Relaxed crystal structures

LaZnSiSb (Pmmn), relaxed in r2SCAN+rVV10:
{"group": "Pmmn", "origin": 2, "cell": {"a": 4.291, "b": 4.32, "c": 20.427}, "sites": [["La", "2a", 0.25, 0.25, 0.1274], ["La", "2a", 0.25, 0.25, 0.6281], ["Zn", "2b", 0.25, 0.75, 0.501], ["Zn", "2b", 0.25, 0.75, 0.7393], ["Si", "2a", 0.25, 0.25, 0.3204], ["Si", "2a", 0.25, 0.25, 0.4338], ["Sb", "2a", 0.25, 0.25, 0.8149], ["Sb", "2b", 0.25, 0.75, 0.9997]]}

LaZnSiSb (Cmcm), relaxed in r2SCAN+rVV10:
{"group": "Cmcm", "cell": {"a": 4.406, "b": 38.457, "c": 4.308}, "sites": [["La", "4c", 0, 0.4572, 0.25], ["La", "4c", 0, 0.1848, 0.25], ["Zn", "4c", 0, 0.8909, 0.25], ["Zn", "4c", 0, 0.6078, 0.25], ["Si", "4c", 0, 0.014, 0.25], ["Si", "4c", 0, 0.0761, 0.25], ["Sb", "4c", 0, 0.3459, 0.25], ["Sb", "4c", 0, 0.7497, 0.25]]}

LaZnSiSb (Cmcm), relaxed in r2SCAN+rVV10:
{"group": "Cmcm", "cell": {"a": 4.629, "b": 21.469, "c": 4.303}, "sites": [["La", "4c", 0, 0.1772, 0.25], ["Zn", "4c", 0, 0.5721, 0.25], ["Si", "4c", 0, 0.0288, 0.25], ["Sb", "4c", 0, 0.3337, 0.25]]}

LaZnSiSb (P21), relaxed in r2SCAN+rVV10:
{"group": "P2_1", "cell": {"a": 6.03, "b": 6.049, "c": 10.563, "beta": 89.62}, "sites": [["La", "2a", 0.0093, 0, 0.244], ["La", "2a", 0.4956, 0.5013, 0.229], ["Sb", "2a", 0.5044, 0.0005, 0.3576], ["Sb", "2a", -0.0052, 0.4998, 0.348], ["Zn", "2a", 0.5449, 0.0003, 0.0994], ["Zn", "2a", 0.2362, 0.2526, 0.4988], ["Si", "2a", 0.1994, 0.2054, -0.0047], ["Si", "2a", 0.2026, 0.798, 0.9952]]}

LaZnSiSb (Cmm2), relaxed in r2SCAN+rVV10:
{"group": "Cmm2", "cell": {"a": 8.601, "b": 8.655, "c": 20.391}, "sites": [["La", "4e", 0, 0.253, 0.126], ["La", "4e", 0, 0.2509, 0.6296], ["La", "4d", 0.2498, 0, 0.8743], ["La", "4d", 0.2505, 0, 0.3861], ["Zn", "2a", 0, 0, 0.5057], ["Zn", "4c", 0.25, 0.25, 0.5045], ["Zn", "2a", 0, 0, 0.7416], ["Zn", "2b", 0, 0.5, 0.7407], ["Zn", "4c", 0.25, 0.25, 0.2671], ["Zn", "2b", 0, 0.5, 0.2687], ["Si", "4e", 0, 0.2428, 0.3268], ["Si", "4e", 0, 0.2565, 0.4427], ["Si", "4d", 0.2488, 0, 0.6808], ["Si", "4d", 0.2543, 0, 0.5669], ["Sb", "4e", 0, 0.2504, 0.8163], ["Sb", "4d", 0.2472, 0, 0.1855], ["Sb", "2a", 0, 0, 0.0015], ["Sb", "2b", 0, 0.5, 0.0008], ["Sb", "4c", 0.25, 0.25, 0.0011]]}

LaZnSiSb (P-4m2), relaxed in r2SCAN+rVV10:
{"group": "P-4m2", "cell": {"a": 4.304, "c": 40.853}, "sites": [["Zn", "1a", 0, 0, 0], ["Sb", "2g", 0, 0.5, 0.0381], ["La", "2g", 0, 0.5, 0.9346], ["Sb", "2e", 0, 0, 0.1301], ["Sb", "2f", 0.5, 0.5, 0.1301], ["La", "2g", 0, 0.5, 0.1936], ["Sb", "2g", 0, 0.5, 0.777], ["Zn", "2e", 0, 0, 0.2607], ["Si", "2g", 0, 0.5, 0.2907], ["La", "2g", 0, 0.5, 0.6841], ["Si", "2g", 0, 0.5, 0.3476], ["Zn", "2e", 0, 0, 0.3798], ["Zn", "2f", 0.5, 0.5, 0.3809], ["Si", "2g", 0, 0.5, 0.5864], ["La", "2g", 0, 0.5, 0.4435], ["Si", "2g", 0, 0.5, 0.5297], ["Zn", "1c", 0.5, 0.5, 0.5]]}

LaZnSiSb (P1), relaxed in r2SCAN+rVV10:
{"group": "P1", "cell": {"a": 6.525, "b": 6.468, "c": 49.468, "alpha": 89.59, "beta": 90.21, "gamma": 90.16}, "sites": [["La", "1a", 0.917, 0, 0.002], ["La", "1a", 0.4143, 0.501, 0.0008], ["Sb", "1a", 0.9051, 0.496, 0.9975], ["Sb", "1a", 0.4152, -0.0037, 0.995], ["Sb", "1a", 0.8949, -0.0381, 0.0665], ["Sb", "1a", 0.3972, 0.4624, 0.0659], ["La", "1a", 0.8992, 0.4645, 0.066], ["La", "1a", 0.3974, -0.0355, 0.0656], ["La", "1a", 0.8971, -0.0427, 0.1325], ["La", "1a", 0.3972, 0.4574, 0.1322], ["Sb", "1a", 0.8971, 0.4569, 0.1314], ["Sb", "1a", 0.3967, -0.0428, 0.1312], ["Sb", "1a", 0.8981, -0.0474, 0.1979], ["Sb", "1a", 0.3982, 0.4527, 0.1977], ["La", "1a", 0.8982, 0.4527, 0.198], ["La", "1a", 0.3983, -0.0473, 0.198], ["La", "1a", 0.8999, -0.0512, 0.2641], ["La", "1a", 0.3998, 0.4489, 0.264], ["Sb", "1a", 0.8997, 0.4488, 0.2638], ["Sb", "1a", 0.3998, -0.0511, 0.2639], ["Sb", "1a", 0.9015, -0.0549, 0.33], ["Sb", "1a", 0.4016, 0.4452, 0.3299], ["La", "1a", 0.9015, 0.4452, 0.3298], ["La", "1a", 0.4016, -0.0548, 0.3302], ["La", "1a", 0.9033, -0.0585, 0.3959], ["La", "1a", 0.4033, 0.4415, 0.3959], ["Sb", "1a", 0.9033, 0.4415, 0.3958], ["Sb", "1a", 0.4033, -0.0584, 0.3966], ["Sb", "1a", 0.905, -0.0624, 0.4621], ["Sb", "1a", 0.4053, 0.4381, 0.4619], ["La", "1a", 0.9054, 0.4378, 0.4612], ["La", "1a", 0.4053, -0.062, 0.4631], ["La", "1a", 0.9077, -0.0659, 0.5274], ["La", "1a", 0.4077, 0.4345, 0.5272], ["Sb", "1a", 0.9078, 0.4338, 0.5269], ["Sb", "1a", 0.4077, -0.065, 0.5306], ["Sb", "1a", 0.9052, -0.0708, 0.5933], ["Sb", "1a", 0.4116, 0.4377, 0.5924], ["La", "1a", 0.9148, 0.4269, 0.5907], ["La", "1a", 0.407, -0.0639, 0.6029], ["Zn", "1a", 0.8646, 0.7222, 0.6415], ["Zn", "1a", -0.0362, 0.1292, 0.6437], ["Zn", "1a", 0.2242, 0.4698, 0.6429], ["Zn", "1a", 0.6281, 0.3795, 0.6421], ["Zn", "1a", 0.3857, 0.1472, 0.667], ["Zn", "1a", 0.5309, 0.7217, 0.6641], ["Zn", "1a", 0.1631, 0.8222, 0.6686], ["Zn", "1a", 0.8115, 0.9495, 0.6874], ["Zn", "1a", 0.9271, 0.4147, 0.6817], ["Zn", "1a", 0.1125, 0.1395, 0.7124], ["Zn", "1a", 0.6234, 0.2387, 0.7121], ["Zn", "1a", 0.4285, 0.8983, 0.7072], ["Zn", "1a", 0.3175, 0.481, 0.6968], ["Zn", "1a", 0.6923, 0.6147, 0.7156], ["Zn", "1a", 0.0632, 0.7474, 0.7209], ["Zn", "1a", 0.0982, 0.4137, 0.7465], ["Zn", "1a", 0.368, 0.0978, 0.7537], ["Zn", "1a", 0.7462, -0.0672, 0.7475], ["Zn", "1a", 0.6639, 0.3931, 0.7591], ["Zn", "1a", 0.399, 0.6878, 0.7507], ["Si", "1a", -0.0782, -0.0095, 0.7899], ["Si", "1a", -0.0668, 0.356, 0.7927], ["Si", "1a", 0.2727, 0.5052, 0.7918], ["Si", "1a", 0.2603, 0.876, 0.7929], ["Si", "1a", 0.4334, -0.004, 0.8312], ["Si", "1a", 0.44, 0.3645, 0.8298], ["Si", "1a", 0.7734, 0.4981, 0.8311], ["Si", "1a", 0.7675, 0.8657, 0.8294], ["Si", "1a", -0.0659, -0.0056, 0.8679], ["Si", "1a", -0.0613, 0.3636, 0.8699], ["Si", "1a", 0.2731, 0.4956, 0.868], ["Si", "1a", 0.2686, 0.8645, 0.8701], ["Si", "1a", 0.4358, -0.0055, 0.909], ["Si", "1a", 0.4406, 0.3629, 0.9062], ["Si", "1a", 0.7723, 0.4926, 0.9088], ["Si", "1a", 0.768, 0.861, 0.9062], ["Si", "1a", -0.0701, -0.0106, 0.9439], ["Si", "1a", -0.0475, 0.3552, 0.9464], ["Si", "1a", 0.2795, 0.4914, 0.9439], ["Si", "1a", 0.2635, 0.857, 0.9471]]}

LaZnSiSb (P4/nmm), relaxed in r2SCAN+rVV10:
{"group": "P4/nmm", "origin": 2, "cell": {"a": 4.202, "c": 10.502}, "sites": [["La", "2c", 0.25, 0.25, 0.2543], ["Zn", "2b", 0.75, 0.25, 0.5], ["Si", "2c", 0.25, 0.25, 0.6411], ["Sb", "2a", 0.75, 0.25, 0]]}

LaZnSiSb (Imm2), relaxed in r2SCAN+rVV10:
{"group": "Imm2", "cell": {"a": 4.265, "b": 4.269, "c": 31.005}, "sites": [["Zn", "2a", 0, 0, 0], ["Sb", "2b", 0, 0.5, 0.0505], ["La", "2b", 0, 0.5, 0.589], ["Sb", "2a", 0, 0, 0.1736], ["Sb", "2a", 0, 0, 0.6738], ["La", "2b", 0, 0.5, 0.2582], ["Si", "2b", 0, 0.5, 0.7952], ["Zn", "2a", 0, 0, 0.3415], ["Zn", "2a", 0, 0, 0.842], ["Si", "2b", 0, 0.5, 0.3861], ["La", "2b", 0, 0.5, 0.9245], ["Si", "2b", 0, 0.5, 0.4611]]}

LaZnSiSb (P-4m2), relaxed in r2SCAN+rVV10:
{"group": "P-4m2", "cell": {"a": 4.303, "c": 20.458}, "sites": [["Zn", "1a", 0, 0, 0], ["Zn", "1b", 0.5, 0.5, 0], ["Si", "2g", 0, 0.5, 0.0662], ["La", "2g", 0, 0.5, 0.872], ["Si", "2g", 0, 0.5, 0.1795], ["Zn", "2e", 0, 0, 0.2392], ["Sb", "2g", 0, 0.5, 0.685], ["La", "2g", 0, 0.5, 0.3731], ["Sb", "1c", 0.5, 0.5, 0.5], ["Sb", "1d", 0, 0, 0.5]]}

LaZnSiSb (P-3m1), relaxed in r2SCAN+rVV10:
{"group": "P-3m1", "cell": {"a": 4.303, "c": 12.069}, "sites": [["La", "2c", 0, 0, 0.1678], ["Si", "2d", "1/3", "2/3", -0.0058], ["Sb", "2d", "1/3", "2/3", 0.3495], ["Zn", "2d", "1/3", "2/3", 0.5788]]}
